Relaxed structures from a DFT study of these cases:
- Fe on Ga's site with added H near the interface of amorphous SiO2 on amorphous InGaZnO4 (model 2)
- Fe on Ga's site near the interface of amorphous SiO2 on amorphous InGaZnO4 (model 2)

They can include metastable forms and reference structures, such as a clean host or a free molecule. Learned potentials proposed many of the starting structures, and made any amorphous part.

A periodic cell (FeGa19HIn20O150Si35Zn20, charge +2, net moment 4 μB), relaxed in r2SCAN:
246
Lattice="11 0 0 0 11 0 0 0 26.7144" pbc="T T T"
In 8.398 5.764 0.084
In 10.975 9.017 0.053
Zn 9.017 1.145 0.221
O 6.982 1.439 0.174
O 3.526 9.039 0.156
Zn 10.732 3.499 0.587
O 7.249 3.933 0.553
O 6.716 6.886 0.751
Zn 5.862 0.133 0.911
O 6.769 9.453 0.916
O 9.716 10.529 0.996
Ga 2.538 10.496 1.08
Zn 2.657 7.549 1.225
O 9.728 7.798 1.305
Zn 2.359 2.542 1.66
O 3.944 6.227 1.694
O 4.213 0.053 1.786
O 9.574 2.402 1.83
O 1.438 9.162 1.816
O 1.032 4.079 1.985
O 1.596 0.843 2.126
O 9.081 5.316 2.11
Zn 10.708 6.539 2.336
In 8.472 9.209 2.26
Zn 10.555 0.693 2.423
In 7.897 3.425 2.584
In 5.716 6.641 2.579
O 3.473 3.283 2.992
O 1.467 6.817 2.98
In 2.819 5.221 3.166
O 6.618 2.002 3.411
Ga 4.556 10.256 3.444
O 7.448 7.628 3.477
O 6.751 5.057 3.647
Ga 1.618 8.58 3.629
O 8.954 10.783 3.564
In 0.045 3.57 3.725
O 3.523 8.752 3.723
Ga 8.487 5.977 3.836
O 6.35 10.167 3.769
Zn 4.811 2.381 3.974
Zn 1.922 0.774 4.138
O 0.219 1.639 4.325
Ga 7.381 0.626 4.406
O 9.166 4.038 4.415
O 4.425 6.24 4.418
O 3.828 0.619 4.478
O 10.037 6.741 4.463
O 0.918 9.998 4.626
O 1.519 4.608 5.086
Zn 6.84 8.656 5.118
Zn 10.127 0.112 5.151
Ga 5.73 5.141 5.32
Ga 3.708 7.698 5.443
O 4.577 3.63 5.59
O 1.782 7.782 5.587
O 8.615 1.281 5.682
O 4.993 9 5.999
Ga 2.769 3.62 6.116
In 0.247 6.31 6.1
O 6.149 0.876 6.236
O 6.617 6.687 6.193
O 8.23 9.5 6.175
In 9.074 3.188 6.395
O 7.099 4.197 6.353
In 4.25 0.078 6.497
O 2.508 1.792 6.487
Ga 1.081 9.454 6.471
Zn 6.179 2.628 7.05
O 3.949 6.667 7.036
O 10.998 10.95 6.954
O 9.564 5.247 7.169
Zn 7.834 0.298 7.294
Ga 7.723 5.703 7.339
O 2.661 9.94 7.325
Ga 0.931 1.428 7.454
O 10.852 2.91 7.509
Zn 5.531 7.739 7.515
O 10.837 8.309 7.474
Ga 9.004 8.733 7.608
O 2.632 4.114 7.896
O 7.957 2.233 8.13
O 1.059 6.138 8.213
Ga 2.95 5.925 8.34
O 5.186 3.503 8.45
O 8.152 7.27 8.411
Zn 0.051 4.49 8.599
O 4.463 0.726 8.67
Zn 3.332 2.447 8.687
O 8.362 10.033 8.826
O 5.404 8.75 9.089
O 1.681 1.417 9.176
O 7.122 5.068 9.169
Ga 0.662 7.822 9.233
In 3.54 9.731 9.191
O 2.59 7.784 9.593
Ga 8.538 2.715 9.779
Fe 5.546 4.432 9.808
O 4.17 5.747 9.779
Ga 8.73 6.129 9.858
Zn 9.836 10.543 10.001
O 0.527 9.586 10.065
O 9.502 4.371 10.155
O 10.314 7.097 10.247
O 9.858 1.496 10.267
In 7.038 8.917 10.333
Ga 0.603 1.991 10.521
In 5.125 1.17 10.632
O 4.137 3.036 10.67
O 1.091 3.797 10.808
O 7.215 2.241 11.047
Ga 3.722 7.113 11.107
O 3.551 10.633 11.124
O 7.888 7.089 11.208
O 6.155 10.567 11.408
O 8.767 9.732 11.542
Ga 2.773 3.9 11.591
O 5.873 4.839 11.737
In 1.587 10.131 11.764
Zn 10.62 4.691 11.886
O 5.327 7.871 11.9
H 4.933 4.997 12.005
O 0.954 1.127 12.095
O 3.311 5.589 12.227
In 9.706 7.952 12.231
O 2.728 8.244 12.298
In 7.721 0.443 12.391
Zn 6.941 3.38 12.71
O 10.858 6.311 12.818
In 6.756 6.518 12.875
In 4.398 9.584 12.885
O 2.62 3.371 13.335
Zn 1.441 7.17 13.294
O 0.341 9.058 13.344
O 6.13 1.823 13.426
O 8.068 4.776 13.449
O 10.342 3.538 13.59
O 9.065 0.828 13.795
O 2.467 10.49 13.803
In 0.922 2.139 13.884
O 8.28 7.602 13.864
In 3.39 5.039 14.322
O 5.591 10.484 14.263
O 5.288 6.173 14.413
Si 9.165 4.177 14.546
Si 1.163 9.885 14.521
Si 5.602 1.017 14.762
O 0.192 0.11 14.993
Si 9.539 0.074 15.12
O 2.154 6.527 15.1
O 4.146 1.576 15.222
O 8.912 9.614 15.302
O 8.261 3.107 15.36
Si 8.208 8.176 15.381
O 4.046 8.222 15.565
O 1.65 2.593 15.688
O 9.792 5.126 15.711
Si 5.315 7.211 15.702
O 6.623 8.12 15.747
O 1.473 8.948 15.787
O 6.614 1.231 16.019
Si 2.551 7.788 16.085
Si 3.155 2.434 16.152
O 3.877 4.003 16.175
O 9.219 0.911 16.445
Si 7.992 1.957 16.468
O 8.939 7.369 16.55
O 5.092 6.236 16.966
Si 9.381 5.913 17.087
Si 4.642 4.766 17.463
O 3.127 1.93 17.661
O 2.609 7.536 17.652
O 5.903 3.903 17.885
O 8.166 5.172 17.857
O 8.016 2.53 17.967
O 10.554 6.146 18.166
O 0.728 0.778 18.415
Si 7.399 3.91 18.519
O 3.606 4.857 18.663
Si 1.994 1.765 18.805
Si 2.585 7.925 19.236
O 1.387 3.189 19.261
O 9.857 9.769 19.262
O 2.997 9.46 19.493
Si 10.84 0.046 19.58
Si 10.85 6.543 19.726
O 1.121 7.532 19.759
O 2.882 1.086 19.975
O 7.398 3.927 20.124
O 3.637 7.039 20.059
Si 3.78 5.445 20.181
O 9.907 1.131 20.362
O 9.677 7.419 20.436
O 0.12 5.147 20.517
Si 9.275 8.983 20.61
O 0.953 10.51 20.641
Si 2.551 10.615 20.554
Si 1.244 3.982 20.67
O 5.247 5.211 20.726
O 7.684 9.038 20.967
O 2.642 4.719 21.053
Si 6.5 4.455 21.377
Si 9.373 0.583 21.803
O 0.962 2.851 21.788
O 9.807 9.972 21.841
O 7.751 0.529 21.898
O 3.176 10.513 22.009
O 5.905 3.232 22.249
Si 7.22 10.002 22.221
O 7.322 5.495 22.263
O 5.629 9.865 22.311
O 10.016 1.507 22.958
Si 4.401 10.613 23.033
Si 0.441 2.253 23.185
O 4.899 1.098 23.41
O 9.597 4.971 23.409
O 8.822 7.399 23.381
Si 8.248 5.881 23.527
Si 5.332 2.629 23.615
O 7.816 9.72 23.714
O 1.37 1.205 24.026
O 3.973 3.368 24.178
O 0.46 3.468 24.24
O 0.92 6.001 24.286
Si 8.858 8.669 24.384
O 3.895 9.917 24.394
Si 10.762 4.884 24.497
O 6.476 2.824 24.764
O 3.192 7.348 24.812
O 10.292 9.191 24.841
O 7.539 5.636 24.932
Si 2.039 6.365 25.395
Si 3.994 8.648 25.373
O 5.571 8.289 25.458
Si 1.201 1.251 25.647
Si 3.469 3.521 25.703
O 8.16 8.182 25.802
O 2.745 4.95 25.914
O 10.224 4.9 26.054
O 10.785 1.813 26.211
O 2.385 2.349 26.246
O 1.523 10.79 26.257
Si 6.369 2.901 26.38
Si 6.731 8.227 26.545
O 1.286 7.131 26.611
O 4.76 3.174 26.675

A periodic cell (FeGa19HIn20O150Si35Zn20, charge +2, net moment 4 μB), relaxed in r2SCAN:
246
Lattice="11 0 0 0 11 0 0 0 26.7144" pbc="T T T"
In 8.268 5.658 0.018
O 1.308 6.952 0.094
O 3.593 9.13 0.144
In 10.978 9.12 0.108
Zn 8.966 1.16 0.231
O 6.96 1.37 0.188
Zn 10.682 3.437 0.586
O 7.224 3.869 0.573
O 6.647 6.84 0.724
O 6.806 9.428 0.889
Zn 5.855 0.073 0.976
O 9.72 10.59 1.021
Ga 2.551 10.564 1.107
Zn 2.792 7.682 1.216
O 9.884 7.887 1.421
Zn 2.326 2.616 1.698
Zn 0.013 6.315 1.656
O 4.209 0.074 1.842
O 9.518 2.408 1.811
O 3.904 6.28 1.758
O 1.528 9.149 1.81
O 0.947 4.171 1.956
O 9.117 5.38 2.047
O 1.582 0.89 2.116
In 8.517 9.265 2.252
Zn 10.508 0.761 2.488
In 5.711 6.681 2.609
In 7.927 3.475 2.667
O 3.383 3.363 3.073
O 1.213 6.755 3.172
In 2.788 5.336 3.272
O 6.59 2.077 3.432
O 7.472 7.723 3.358
Ga 4.529 10.262 3.512
Ga 1.58 8.532 3.63
O 8.923 10.85 3.578
O 6.812 5.141 3.654
Ga 8.548 6.139 3.674
O 3.503 8.736 3.731
In 0.118 3.598 3.79
O 6.338 10.235 3.763
Zn 4.775 2.435 3.986
Zn 1.903 0.738 4.141
O 0.221 1.638 4.307
O 9.236 4.077 4.418
O 4.435 6.274 4.442
O 3.804 0.654 4.495
Ga 7.343 0.71 4.455
O 0.895 9.963 4.609
O 1.565 4.632 5.142
Zn 6.883 8.761 5.086
Zn 10.069 0.113 5.195
O 9.45 6.762 5.175
Ga 5.791 5.243 5.367
Ga 3.751 7.747 5.502
O 4.671 3.689 5.639
O 1.824 7.773 5.635
O 8.623 1.377 5.686
O 6.656 6.895 5.981
O 4.995 9.088 5.997
O 6.156 0.988 6.217
Ga 2.846 3.647 6.172
In 0.351 6.31 6.194
O 8.274 9.624 6.165
In 4.269 0.141 6.535
O 2.572 1.824 6.517
In 9.134 3.234 6.479
O 7.202 4.47 6.493
Ga 1.103 9.468 6.476
Ga 8.281 6.127 6.601
O 0.025 10.967 6.926
Zn 6.187 2.768 7.068
O 4.073 6.666 7.061
Zn 7.818 0.38 7.324
O 9.798 5.184 7.253
O 2.668 9.973 7.326
Ga 0.99 1.406 7.475
Zn 5.687 7.755 7.491
O 10.869 8.335 7.469
O 10.923 2.878 7.55
Ga 9.05 8.832 7.606
O 2.658 4.155 7.928
O 7.95 2.302 8.129
O 8.224 7.22 8.166
O 1.149 6.183 8.261
H 6.957 4.789 8.366
Ga 3.028 5.977 8.379
O 5.203 3.433 8.592
O 4.501 0.692 8.68
Zn 3.365 2.457 8.725
Zn 0.263 4.432 8.682
O 8.348 10.055 8.833
O 5.458 8.764 9.044
O 1.731 1.397 9.189
Ga 0.683 7.846 9.248
In 3.582 9.725 9.193
O 7.006 5.043 9.312
O 2.626 7.825 9.607
Ga 8.719 6.122 9.692
Ga 8.524 2.713 9.815
O 4.1 5.71 9.888
Fe 5.414 4.338 10.063
O 9.448 4.374 10.145
O 0.51 9.598 10.057
Zn 9.807 10.539 10.05
O 9.863 1.494 10.225
O 10.271 7.121 10.166
In 6.99 8.919 10.397
Ga 0.607 1.976 10.5
In 5.117 1.156 10.656
O 4.059 3.007 10.729
O 1.051 3.806 10.726
O 7.199 2.156 11.043
O 7.856 7.059 11.079
O 3.544 10.645 11.12
Ga 3.683 7.103 11.165
O 6.109 10.539 11.468
Ga 2.714 3.982 11.585
O 8.726 9.719 11.55
O 5.832 4.734 11.767
In 1.58 10.128 11.757
Zn 10.523 4.668 11.862
O 5.302 7.857 11.887
O 0.933 1.122 12.074
In 9.667 7.92 12.188
O 2.929 5.712 12.252
O 2.717 8.297 12.318
In 7.68 0.417 12.442
Zn 6.88 3.365 12.701
In 6.705 6.41 12.75
O 10.798 6.293 12.77
In 4.371 9.584 12.91
Zn 1.451 7.054 13.209
O 2.636 3.349 13.302
O 0.304 9.056 13.291
O 6.123 1.79 13.442
O 8.069 4.721 13.446
O 10.351 3.501 13.561
O 9.066 0.809 13.797
O 8.192 7.551 13.775
O 2.425 10.509 13.807
In 0.938 2.109 13.867
In 3.438 5.018 14.251
O 5.572 10.461 14.293
O 5.279 6.148 14.369
Si 9.17 4.12 14.528
Si 1.125 9.845 14.489
Si 5.578 0.997 14.778
O 0.167 0.063 15.009
Si 9.521 0.017 15.107
O 2.154 6.461 15.067
O 4.118 1.557 15.213
O 8.89 9.55 15.212
Si 8.17 8.119 15.296
O 8.291 3.04 15.357
O 4.023 8.191 15.512
O 1.627 2.573 15.678
O 9.808 5.059 15.701
Si 5.298 7.187 15.653
O 6.601 8.098 15.717
O 1.44 8.884 15.736
O 6.576 1.225 16.041
Si 2.529 7.735 16.027
Si 3.134 2.43 16.134
O 3.864 3.988 16.149
O 9.162 0.806 16.456
Si 7.984 1.904 16.465
O 8.916 7.308 16.459
O 5.081 6.218 16.927
Si 9.376 5.88 17.045
Si 4.64 4.747 17.424
O 3.113 1.936 17.649
O 2.602 7.504 17.603
O 5.906 3.883 17.836
O 8.175 5.143 17.845
O 8.022 2.495 17.96
O 10.533 6.158 18.139
O 0.714 0.781 18.416
Si 7.395 3.879 18.484
O 3.628 4.829 18.649
Si 1.987 1.763 18.791
Si 2.588 7.907 19.176
O 1.38 3.18 19.268
O 9.851 9.77 19.279
O 2.989 9.448 19.43
Si 10.841 0.043 19.584
Si 10.85 6.539 19.693
O 1.131 7.515 19.725
O 2.881 1.075 19.956
O 3.649 7.036 20.011
O 7.363 3.884 20.092
Si 3.785 5.443 20.154
O 9.916 1.121 20.39
O 9.699 7.414 20.442
O 0.111 5.145 20.496
Si 2.56 10.593 20.505
Si 9.298 8.973 20.627
O 0.963 10.493 20.63
Si 1.242 3.991 20.661
O 5.237 5.206 20.748
O 2.637 4.737 21.034
O 7.712 9.013 21.009
Si 6.501 4.436 21.351
Si 9.394 0.568 21.831
O 0.968 2.882 21.81
O 9.833 9.958 21.867
O 3.22 10.471 21.947
O 7.774 0.501 21.961
O 7.38 5.476 22.19
O 5.926 3.236 22.273
Si 7.256 9.967 22.268
O 5.667 9.815 22.352
O 10.034 1.508 22.979
Si 4.413 10.58 22.999
Si 0.454 2.262 23.196
O 4.906 1.067 23.38
O 9.616 4.937 23.428
O 8.857 7.353 23.397
Si 8.257 5.842 23.486
Si 5.343 2.593 23.614
O 7.849 9.669 23.765
O 1.38 1.201 24.034
O 3.977 3.311 24.195
O 0.482 3.464 24.278
O 3.862 9.877 24.342
O 0.918 6 24.397
Si 8.888 8.606 24.417
Si 10.762 4.87 24.533
O 6.467 2.764 24.789
O 7.479 5.57 24.851
O 10.318 9.131 24.888
O 3.155 7.342 24.954
O 5.588 8.291 25.433
Si 4.012 8.661 25.369
Si 2.053 6.292 25.508
Si 1.183 1.237 25.651
Si 3.476 3.448 25.717
O 8.184 8.072 25.828
O 2.786 4.886 25.952
O 10.189 4.895 26.087
O 10.756 1.788 26.196
O 2.365 2.316 26.27
O 1.506 10.776 26.274
Si 6.351 2.825 26.404
Si 6.736 8.195 26.538
O 4.746 3.091 26.705

A periodic cell (FeGa19HIn20O150Si35Zn20, charge +2, net moment 4 μB), relaxed in r2SCAN:
246
Lattice="11 0 0 0 11 0 0 0 26.7144" pbc="T T T"
In 10.985 9.026 0.038
In 8.387 5.756 0.061
Zn 9.009 1.154 0.205
O 6.974 1.436 0.18
O 3.535 9.052 0.153
O 7.25 3.931 0.544
Zn 10.729 3.502 0.589
O 6.718 6.889 0.735
Zn 5.859 0.128 0.929
O 6.777 9.456 0.904
O 9.72 10.54 0.974
Ga 2.54 10.505 1.074
Zn 2.666 7.563 1.225
O 9.749 7.812 1.297
Zn 2.358 2.564 1.656
O 3.953 6.244 1.701
O 4.204 0.066 1.797
O 9.568 2.401 1.818
O 1.444 9.172 1.815
O 1.025 4.097 1.988
O 1.584 0.859 2.109
O 9.085 5.328 2.091
In 8.493 9.225 2.234
Zn 10.734 6.518 2.278
Zn 10.547 0.709 2.406
In 7.909 3.439 2.579
In 5.728 6.663 2.568
O 3.472 3.297 2.993
O 1.472 6.819 2.974
In 2.84 5.24 3.183
O 6.615 2.035 3.414
O 7.464 7.651 3.449
Ga 4.548 10.278 3.461
O 6.768 5.08 3.632
Ga 1.603 8.58 3.628
O 8.965 10.798 3.552
O 3.511 8.775 3.731
O 6.353 10.206 3.734
In 0.081 3.591 3.752
Ga 8.507 5.999 3.816
Zn 4.806 2.401 3.99
Zn 1.921 0.762 4.096
O 0.254 1.663 4.347
Ga 7.386 0.656 4.394
O 9.188 4.054 4.407
O 4.436 6.269 4.427
O 3.81 0.639 4.497
O 10.044 6.762 4.458
O 0.909 10.005 4.623
Zn 10.148 0.136 5.143
O 1.55 4.632 5.116
Zn 6.873 8.702 5.057
Ga 5.757 5.156 5.297
Ga 3.708 7.736 5.439
O 4.595 3.668 5.593
O 1.776 7.789 5.581
O 8.634 1.297 5.66
O 5.024 9.047 5.955
In 0.236 6.319 6.097
O 6.158 0.9 6.218
Ga 2.809 3.688 6.176
O 6.653 6.697 6.151
O 8.223 9.52 6.174
O 7.106 4.206 6.348
In 9.103 3.197 6.39
In 4.251 0.109 6.519
Ga 1.084 9.465 6.474
O 2.603 1.86 6.605
O 0.04 10.988 6.948
Zn 6.199 2.647 7.059
O 3.962 6.774 7.065
O 9.554 5.252 7.172
Zn 7.845 0.32 7.276
Ga 7.718 5.703 7.334
O 2.682 9.894 7.323
Zn 5.622 7.826 7.41
Ga 0.967 1.46 7.473
O 10.924 2.967 7.468
O 10.82 8.327 7.467
Ga 8.987 8.733 7.602
O 2.782 4.219 7.954
O 8.027 2.233 8.101
O 1.018 6.142 8.191
Ga 2.915 6.043 8.335
O 8.131 7.27 8.398
O 5.312 3.233 8.639
Zn 10.981 4.514 8.632
O 4.488 0.582 8.672
Zn 3.378 2.46 8.685
O 8.341 10.032 8.822
O 5.375 8.534 9.142
O 1.724 1.451 9.189
O 7.075 5.09 9.178
Ga 0.605 7.812 9.238
In 3.549 9.662 9.202
H 4.983 6.642 9.418
O 2.556 7.686 9.621
Ga 8.544 2.666 9.785
O 4.392 5.926 9.751
Ga 8.675 6.117 9.874
Fe 5.65 4.284 9.986
O 0.525 9.575 10.038
Zn 9.823 10.532 10.014
O 9.896 1.479 10.219
O 9.469 4.354 10.154
O 10.267 7.083 10.25
In 7.043 8.931 10.323
Ga 0.621 1.996 10.525
In 5.132 1.17 10.583
O 4.123 3.074 10.709
O 1.068 3.794 10.831
O 7.207 2.162 11.021
O 3.524 10.607 11.115
Ga 3.639 7.123 11.243
O 7.834 7.108 11.194
O 6.111 10.535 11.391
O 8.745 9.735 11.543
Ga 2.751 3.897 11.63
O 5.971 4.75 11.7
In 1.55 10.134 11.764
Zn 10.588 4.67 11.912
O 5.244 7.851 11.968
O 0.948 1.127 12.099
O 3.005 5.653 12.198
In 9.644 7.944 12.265
O 2.651 8.289 12.346
In 7.641 0.387 12.455
Zn 6.934 3.373 12.699
O 10.775 6.3 12.838
In 6.683 6.422 12.815
In 4.352 9.599 12.917
Zn 1.402 7.089 13.278
O 0.284 9.077 13.318
O 6.135 1.822 13.44
O 2.665 3.339 13.361
O 8.089 4.741 13.474
O 10.361 3.503 13.603
O 9.028 0.8 13.809
O 8.178 7.571 13.838
O 2.426 10.507 13.82
In 0.938 2.108 13.902
O 5.613 10.49 14.245
In 3.435 5.031 14.277
O 5.269 6.156 14.413
Si 1.119 9.865 14.509
Si 9.182 4.141 14.562
Si 5.598 1.019 14.774
O 0.16 0.088 15.01
Si 9.509 0.035 15.127
O 2.155 6.479 15.083
O 4.133 1.55 15.225
O 8.893 9.565 15.266
O 8.295 3.068 15.391
Si 8.16 8.14 15.357
O 4.014 8.212 15.535
O 1.643 2.563 15.708
O 9.822 5.089 15.723
Si 5.287 7.207 15.695
O 1.426 8.894 15.749
O 6.585 8.123 15.765
O 6.593 1.231 16.039
Si 2.522 7.755 16.057
Si 3.155 2.426 16.155
O 3.879 3.989 16.163
O 9.177 0.838 16.473
Si 7.988 1.925 16.491
O 8.903 7.324 16.511
O 5.064 6.233 16.959
Si 9.384 5.893 17.076
Si 4.637 4.754 17.451
O 2.588 7.53 17.629
O 3.139 1.933 17.669
O 5.909 3.904 17.868
O 8.186 5.143 17.863
O 8.006 2.499 17.989
O 10.55 6.17 18.154
O 0.731 0.781 18.411
Si 7.399 3.893 18.518
O 3.609 4.837 18.659
Si 1.998 1.767 18.804
Si 2.58 7.924 19.21
O 1.387 3.189 19.258
O 9.851 9.776 19.257
O 2.992 9.46 19.468
Si 10.841 0.049 19.572
Si 10.846 6.551 19.716
O 1.122 7.534 19.754
O 2.878 1.084 19.979
O 3.641 7.04 20.026
O 7.385 3.917 20.122
Si 3.778 5.447 20.167
O 9.914 1.136 20.36
O 9.678 7.426 20.433
O 0.111 5.15 20.502
Si 2.548 10.606 20.54
Si 9.275 8.989 20.605
O 0.95 10.501 20.631
Si 1.24 3.991 20.661
O 5.241 5.218 20.728
O 2.634 4.735 21.044
O 7.683 9.045 20.965
Si 6.495 4.459 21.372
Si 9.376 0.589 21.8
O 0.962 2.864 21.785
O 9.807 9.977 21.839
O 7.754 0.537 21.898
O 3.175 10.489 21.995
O 7.33 5.5 22.245
Si 7.223 10.01 22.219
O 5.903 3.243 22.253
O 5.633 9.872 22.313
O 10.02 1.512 22.956
Si 4.394 10.614 23.022
Si 0.444 2.261 23.18
O 4.877 1.107 23.39
O 9.602 4.975 23.405
O 8.826 7.401 23.371
Si 8.251 5.884 23.511
Si 5.323 2.631 23.611
O 7.82 9.724 23.712
O 1.374 1.213 24.022
O 3.969 3.375 24.18
O 0.465 3.473 24.239
O 0.922 6.008 24.291
Si 8.865 8.671 24.373
O 3.893 9.925 24.389
Si 10.765 4.889 24.494
O 6.466 2.809 24.765
O 3.194 7.356 24.817
O 10.299 9.193 24.829
O 7.533 5.636 24.911
Si 2.042 6.37 25.398
O 5.574 8.298 25.448
Si 3.997 8.658 25.368
Si 1.2 1.259 25.642
Si 3.468 3.527 25.704
O 8.168 8.179 25.793
O 2.747 4.957 25.92
O 10.224 4.904 26.052
O 10.784 1.819 26.206
O 2.381 2.357 26.247
O 1.525 10.796 26.251
Si 6.363 2.896 26.38
Si 6.738 8.232 26.532
O 1.291 7.135 26.617
O 4.756 3.178 26.678

A periodic cell (FeGa19HIn20O150Si35Zn20, charge +1, net moment 5 μB), relaxed in r2SCAN:
246
Lattice="11 0 0 0 11 0 0 0 26.7144" pbc="T T T"
In 8.406 5.778 0.087
In 10.986 9.024 0.054
Zn 9.025 1.15 0.228
O 6.988 1.446 0.162
O 3.525 9.037 0.158
O 7.251 3.946 0.544
Zn 10.732 3.505 0.601
O 6.718 6.899 0.743
O 6.787 9.471 0.902
Zn 5.885 0.157 0.955
O 9.736 10.535 0.991
Ga 2.542 10.502 1.095
Zn 2.658 7.547 1.232
O 9.727 7.796 1.286
Zn 2.361 2.538 1.694
O 3.956 6.228 1.687
O 4.222 0.047 1.787
O 9.557 2.4 1.803
O 1.434 9.164 1.812
O 1.031 4.069 1.998
O 1.615 0.839 2.144
O 9.089 5.317 2.094
Zn 10.712 6.547 2.333
In 8.482 9.218 2.255
Zn 10.562 0.708 2.438
In 7.9 3.426 2.581
In 5.722 6.65 2.579
O 1.482 6.818 2.948
O 3.506 3.299 2.982
In 2.835 5.228 3.175
O 6.609 1.996 3.371
Ga 4.559 10.252 3.449
O 7.465 7.632 3.458
O 8.942 10.798 3.544
O 6.758 5.061 3.633
Ga 1.616 8.579 3.63
O 3.523 8.749 3.709
O 6.358 10.171 3.744
In 0.061 3.589 3.762
Ga 8.497 5.98 3.823
Zn 4.816 2.378 3.993
Zn 1.92 0.801 4.207
O 0.186 1.633 4.276
Ga 7.364 0.642 4.412
O 9.161 4.058 4.402
O 4.436 6.244 4.412
O 10.06 6.743 4.428
O 3.843 0.616 4.479
O 0.908 10.003 4.616
Zn 10.099 0.099 5.146
O 1.544 4.618 5.082
Zn 6.87 8.674 5.107
Ga 5.742 5.142 5.31
Ga 3.711 7.708 5.439
O 1.78 7.772 5.546
O 8.623 1.323 5.645
O 4.592 3.627 5.601
O 5.018 9.004 5.969
Ga 2.781 3.611 6.132
In 0.259 6.314 6.088
O 6.643 6.718 6.14
O 8.28 9.553 6.121
O 6.164 0.905 6.202
O 2.425 1.788 6.367
In 9.053 3.218 6.395
O 7.074 4.219 6.374
In 4.266 0.065 6.498
Ga 1.075 9.465 6.458
O 10.985 10.964 6.94
O 3.955 6.678 7.023
Zn 6.138 2.658 7.095
O 9.574 5.288 7.12
Zn 7.85 0.361 7.275
Ga 7.757 5.772 7.303
O 2.668 9.872 7.274
Ga 0.908 1.46 7.428
O 10.883 2.981 7.441
Zn 5.554 7.738 7.485
O 10.853 8.319 7.46
Ga 9.031 8.813 7.584
O 2.789 4.122 7.898
O 8.036 2.246 8.117
O 1.053 6.105 8.182
Ga 2.947 5.958 8.345
O 8.191 7.366 8.369
O 4.395 0.576 8.593
Zn 10.983 4.512 8.616
Zn 3.318 2.48 8.828
O 5.378 3.006 8.813
O 8.351 10.097 8.8
O 1.653 1.433 9.135
O 7.213 5.171 9.062
O 5.398 8.691 9.078
Ga 0.64 7.813 9.222
In 3.533 9.687 9.171
O 2.548 7.749 9.572
Ga 8.58 2.714 9.783
Fe 5.602 4.56 9.768
O 4.194 5.797 9.762
Ga 8.71 6.157 9.817
Zn 9.801 10.567 10.022
O 9.504 4.378 10.147
O 0.456 9.555 10.084
O 9.901 1.5 10.237
O 10.317 7.055 10.246
In 5.314 1.332 10.346
In 7.025 8.939 10.295
Ga 0.635 1.987 10.535
O 3.88 2.803 10.802
O 1.051 3.797 10.859
O 7.3 2.24 11.086
Ga 3.704 7.094 11.119
O 3.482 10.556 11.075
O 7.87 7.093 11.194
O 6.104 10.646 11.282
O 8.707 9.73 11.542
Ga 2.718 3.837 11.686
In 1.561 10.115 11.748
O 5.87 4.799 11.779
Zn 10.588 4.695 11.894
O 5.313 7.89 11.89
H 4.914 4.939 12.01
O 0.94 1.118 12.119
O 3.352 5.538 12.226
In 9.671 7.952 12.215
O 2.696 8.191 12.304
In 7.615 0.412 12.437
Zn 6.964 3.391 12.713
O 10.8 6.309 12.849
In 4.386 9.648 12.779
In 6.723 6.525 12.857
Zn 1.39 7.17 13.298
O 0.318 9.05 13.351
O 6.17 1.863 13.482
O 2.504 3.445 13.459
O 8.054 4.801 13.495
O 10.298 3.513 13.607
O 9.011 0.775 13.806
O 2.465 10.467 13.797
In 0.876 2.128 13.917
O 8.229 7.632 13.864
O 5.628 10.5 14.177
In 3.392 5.096 14.332
O 5.274 6.221 14.429
Si 1.154 9.883 14.512
Si 9.143 4.167 14.57
Si 5.614 1.013 14.761
O 0.173 0.104 14.978
Si 9.524 0.052 15.128
O 2.135 6.556 15.117
O 4.153 1.55 15.232
O 8.23 3.105 15.392
Si 8.188 8.168 15.393
O 8.926 9.589 15.365
O 4.034 8.251 15.627
O 1.625 2.471 15.748
O 9.808 5.085 15.743
Si 5.301 7.239 15.729
O 6.611 8.143 15.8
O 1.454 8.973 15.805
O 6.612 1.178 16.042
Si 2.53 7.813 16.102
Si 3.151 2.409 16.152
O 3.855 3.995 16.171
O 9.225 0.91 16.45
Si 7.98 1.932 16.478
O 8.912 7.324 16.543
O 5.075 6.229 16.972
Si 9.38 5.889 17.098
Si 4.629 4.754 17.454
O 3.168 1.943 17.681
O 2.566 7.537 17.669
O 5.896 3.897 17.876
O 8.179 5.142 17.885
O 7.992 2.495 17.985
O 10.551 6.155 18.177
O 0.749 0.775 18.419
Si 7.388 3.885 18.522
O 3.606 4.849 18.667
Si 2.016 1.768 18.802
Si 2.571 7.925 19.247
O 1.394 3.187 19.262
O 9.872 9.768 19.264
O 2.99 9.459 19.502
Si 10.852 0.05 19.579
Si 10.845 6.541 19.737
O 1.116 7.53 19.795
O 2.892 1.088 19.984
O 7.379 3.905 20.128
O 3.635 7.04 20.057
Si 3.78 5.446 20.178
O 9.912 1.133 20.356
O 9.671 7.419 20.443
O 0.117 5.139 20.521
Si 9.28 8.987 20.61
Si 2.554 10.619 20.561
Si 1.248 3.979 20.67
O 5.247 5.222 20.731
O 0.956 10.521 20.654
O 7.686 9.05 20.961
O 2.642 4.723 21.054
Si 6.494 4.452 21.38
Si 9.379 0.589 21.8
O 0.972 2.844 21.785
O 9.81 9.976 21.84
O 7.757 0.539 21.894
O 3.182 10.509 22.014
O 5.889 3.236 22.25
Si 7.227 10.012 22.22
O 7.331 5.486 22.261
O 5.635 9.873 22.314
O 10.025 1.51 22.954
Si 4.404 10.615 23.04
Si 0.451 2.253 23.188
O 4.898 1.102 23.412
O 9.61 4.982 23.403
O 8.817 7.405 23.368
Si 8.256 5.883 23.524
Si 5.326 2.634 23.621
O 7.828 9.73 23.709
O 1.379 1.207 24.029
O 3.967 3.37 24.182
O 0.469 3.475 24.231
O 0.932 6.004 24.28
Si 8.866 8.671 24.379
O 3.896 9.919 24.396
Si 10.772 4.89 24.497
O 6.476 2.833 24.759
O 3.203 7.351 24.807
O 10.303 9.184 24.834
O 7.552 5.64 24.929
Si 2.047 6.371 25.393
Si 3.998 8.651 25.379
O 5.577 8.3 25.453
Si 1.21 1.258 25.654
Si 3.47 3.524 25.711
O 8.162 8.185 25.79
O 2.75 4.956 25.914
O 10.232 4.903 26.049
O 10.792 1.823 26.202
O 2.389 2.355 26.249
O 1.535 10.797 26.26
Si 6.375 2.909 26.379
Si 6.737 8.241 26.542
O 1.292 7.14 26.601
O 4.766 3.179 26.672
